Relaxed crystal structures

InAlS3 (P61), relaxed in HSE06:
{"group": "P6_1", "cell": {"a": 6.798, "c": 18.016}, "sites": [["In", "6a", -0.0024, 0.3317, 0], ["Al", "6a", 0.0202, 0.3365, 0.6382], ["S", "6a", 0.0108, 0.2993, 0.5119], ["S", "6a", 0.0307, 0.6613, 0.3525], ["S", "6a", 0.0284, 0.3619, 0.1487]]}

InNbO3 (R-3), relaxed in HSE06:
{"group": "R-3", "cell": {"a": 5.291, "c": 23.56}, "sites": [["In", "6c", 0, 0, 0.1079], ["Nb", "6c", 0, 0, 0.3413], ["O", "18f", 0.0023, 0.3785, 0.9538]]}

YInSe3 (I41/amd), relaxed in HSE06:
{"group": "I4_1/amd", "origin": 2, "cell": {"a": 8.264, "c": 34.676}, "sites": [["In", "8e", 0, 0.25, 0.2058], ["In", "8c", 0, 0, 0], ["Y", "16h", 0, 0.9878, 0.3302], ["Se", "16h", 0, 0.9912, 0.2481], ["Se", "16h", 0, 0.0097, 0.0757], ["Se", "16h", 0, 0.0123, 0.4135]]}

InGaTe3 (Cc), relaxed in HSE06:
{"group": "Cc", "cell": {"a": 7.515, "b": 13.082, "c": 7.52, "beta": 110.28}, "sites": [["In", "4a", 0, 0.0895, 0], ["Ga", "4a", 0.0281, 0.2502, 0.5008], ["Te", "4a", 0.1133, 0.4115, 0.3528], ["Te", "4a", 0.1469, 0.2674, 0.88], ["Te", "4a", 0.1735, 0.0839, 0.3996]]}

InNbO3 (Fd-3m), relaxed in HSE06:
{"group": "Fd-3m", "origin": 2, "cell": {"a": 10.561}, "sites": [["In", "16d", 0.5, 0.5, 0.5], ["Nb", "16c", 0, 0, 0], ["O", "48f", 0.3125, 0.125, 0.125]]}
